Relaxed surfaces of IrIn3 (Pnma)

Miller indices refer to the conventional cell with roughly a = 7.5 Å, b = 8.3 Å, c = 5.4 Å. A slab's termination, or an adsorbate's site, needn't be the most stable one. Unless it was free, the lattice is the bulk crystal's, which may come from another functional.

A (011) slab (24 In and 8 Ir atoms), relaxed in RPBE:
32
Lattice="7.6232 0 0 0 10.0887 0 0 0 22.0805" pbc="T T F"
In 6.803 3.421 7.144
In 4.632 8.465 7.144
In 0.214 0.414 7.185
In 3.597 5.458 7.185
In 2.493 2.618 8.155
In 1.319 7.663 8.155
Ir 1.111 4.938 8.284
Ir 2.7 9.983 8.284
In 5.122 1.226 8.737
In 6.312 6.27 8.737
Ir 4.797 3.957 9.474
Ir 6.638 9.002 9.474
In 1.301 0.485 10.418
In 7.467 3.549 10.41
In 2.511 5.53 10.418
In 3.968 8.593 10.41
In 6.322 0.595 11.662
In 3.655 2.576 11.671
In 5.113 5.64 11.662
In 0.156 7.62 11.671
Ir 0.985 2.168 12.607
Ir 2.826 7.212 12.607
In 1.311 4.899 13.344
In 2.501 9.943 13.344
Ir 4.923 1.187 13.797
Ir 6.512 6.231 13.797
In 6.305 3.507 13.925
In 5.13 8.551 13.925
In 7.409 0.667 14.895
In 2.991 2.704 14.937
In 4.026 5.711 14.895
In 0.82 7.749 14.937

A (011) slab with H added as an adsorbate (1 H, 24 In and 8 Ir atoms), relaxed in RPBE with the first 16 atoms held:
33
Lattice="7.6232 0 0 0 10.0887 0 0 0 22.0805" pbc="T T F"
In 0.214 0.414 5.935
In 6.803 3.421 5.894
In 3.597 5.458 5.935
In 4.632 8.465 5.894
In 2.493 2.618 6.905
In 1.319 7.663 6.905
Ir 1.111 4.938 7.034
Ir 2.7 9.983 7.034
In 5.122 1.226 7.487
In 6.312 6.27 7.487
Ir 4.797 3.957 8.224
Ir 6.638 9.002 8.224
In 1.301 0.485 9.168
In 7.467 3.549 9.16
In 2.511 5.53 9.168
In 3.968 8.593 9.16
In 6.323 0.567 10.42
In 3.667 2.595 10.429
In 5.137 5.684 10.422
In 0.126 7.588 10.394
Ir 0.975 2.165 11.357
Ir 2.783 7.208 11.381
In 1.299 4.852 12.048
In 2.516 9.957 12.026
Ir 4.909 1.136 12.548
In 6.268 3.451 12.626
Ir 6.533 6.166 12.696
In 5.131 8.51 12.692
In 7.411 0.681 13.644
In 3.913 5.659 13.552
In 0.863 7.851 13.575
In 2.99 2.654 13.72
H 6.756 5.908 14.281

A (011) slab with H added as an adsorbate (1 H, 24 In and 8 Ir atoms), relaxed in RPBE with the first 16 atoms held:
33
Lattice="7.6232 0 0 0 10.0887 0 0 0 22.0805" pbc="T T F"
In 0.214 0.414 5.935
In 6.803 3.421 5.894
In 3.597 5.458 5.935
In 4.632 8.465 5.894
In 2.493 2.618 6.905
In 1.319 7.663 6.905
Ir 1.111 4.938 7.034
Ir 2.7 9.983 7.034
In 5.122 1.226 7.487
In 6.312 6.27 7.487
Ir 4.797 3.957 8.224
Ir 6.638 9.002 8.224
In 1.301 0.485 9.168
In 7.467 3.549 9.16
In 2.511 5.53 9.168
In 3.968 8.593 9.16
In 6.322 0.616 10.414
In 3.657 2.563 10.397
In 5.105 5.644 10.448
In 0.14 7.652 10.48
Ir 0.989 2.176 11.342
Ir 2.82 7.229 11.292
In 1.254 4.933 12.052
In 2.477 9.926 12.125
Ir 4.923 1.23 12.545
Ir 6.463 6.281 12.605
In 5.117 8.6 12.707
In 6.253 3.566 12.779
In 7.43 0.649 13.61
In 2.969 2.807 13.584
In 3.86 5.871 13.748
In 0.9 7.652 13.848
H 2.422 6.909 14.874

A (011) slab with S added as an adsorbate (24 In, 8 Ir and 1 S atoms), relaxed in RPBE with the first 16 atoms held:
33
Lattice="7.6232 0 0 0 10.0887 0 0 0 22.0805" pbc="T T F"
In 0.214 0.414 5.935
In 6.803 3.421 5.894
In 3.597 5.458 5.935
In 4.632 8.465 5.894
In 2.493 2.618 6.905
In 1.319 7.663 6.905
Ir 1.111 4.938 7.034
Ir 2.7 9.983 7.034
In 5.122 1.226 7.487
In 6.312 6.27 7.487
Ir 4.797 3.957 8.224
Ir 6.638 9.002 8.224
In 1.301 0.485 9.168
In 7.467 3.549 9.16
In 2.511 5.53 9.168
In 3.968 8.593 9.16
In 6.317 0.61 10.393
In 3.666 2.569 10.412
In 5.1 5.686 10.395
In 0.161 7.649 10.428
Ir 0.99 2.12 11.371
Ir 2.803 7.233 11.387
In 1.287 4.837 11.987
In 2.525 9.95 12.2
Ir 4.952 1.221 12.536
Ir 6.512 6.263 12.533
In 6.223 3.585 12.65
In 5.202 8.604 12.746
In 7.373 0.911 13.642
In 4.01 5.786 13.647
In 3.025 2.744 13.684
In 0.956 7.47 13.671
S 1.422 9.623 14.922

A (011) slab with S added as an adsorbate (24 In, 8 Ir and 1 S atoms), relaxed in RPBE with the first 16 atoms held:
33
Lattice="7.6232 0 0 0 10.0887 0 0 0 22.0805" pbc="T T F"
In 0.214 0.414 5.935
In 6.803 3.421 5.894
In 3.597 5.458 5.935
In 4.632 8.465 5.894
In 2.493 2.618 6.905
In 1.319 7.663 6.905
Ir 1.111 4.938 7.034
Ir 2.7 9.983 7.034
In 5.122 1.226 7.487
In 6.312 6.27 7.487
Ir 4.797 3.957 8.224
Ir 6.638 9.002 8.224
In 1.301 0.485 9.168
In 7.467 3.549 9.16
In 2.511 5.53 9.168
In 3.968 8.593 9.16
In 6.318 0.565 10.421
In 3.681 2.596 10.411
In 5.126 5.659 10.44
In 0.118 7.635 10.448
Ir 0.992 2.173 11.374
Ir 2.865 7.22 11.382
In 1.254 4.897 11.98
In 2.54 9.968 11.998
Ir 4.921 1.183 12.541
Ir 6.52 6.213 12.611
In 6.262 3.502 12.691
In 5.078 8.553 12.785
In 7.409 0.629 13.586
In 2.959 2.683 13.64
In 3.789 5.635 13.649
In 0.915 7.823 13.573
S 5.643 6.92 14.85
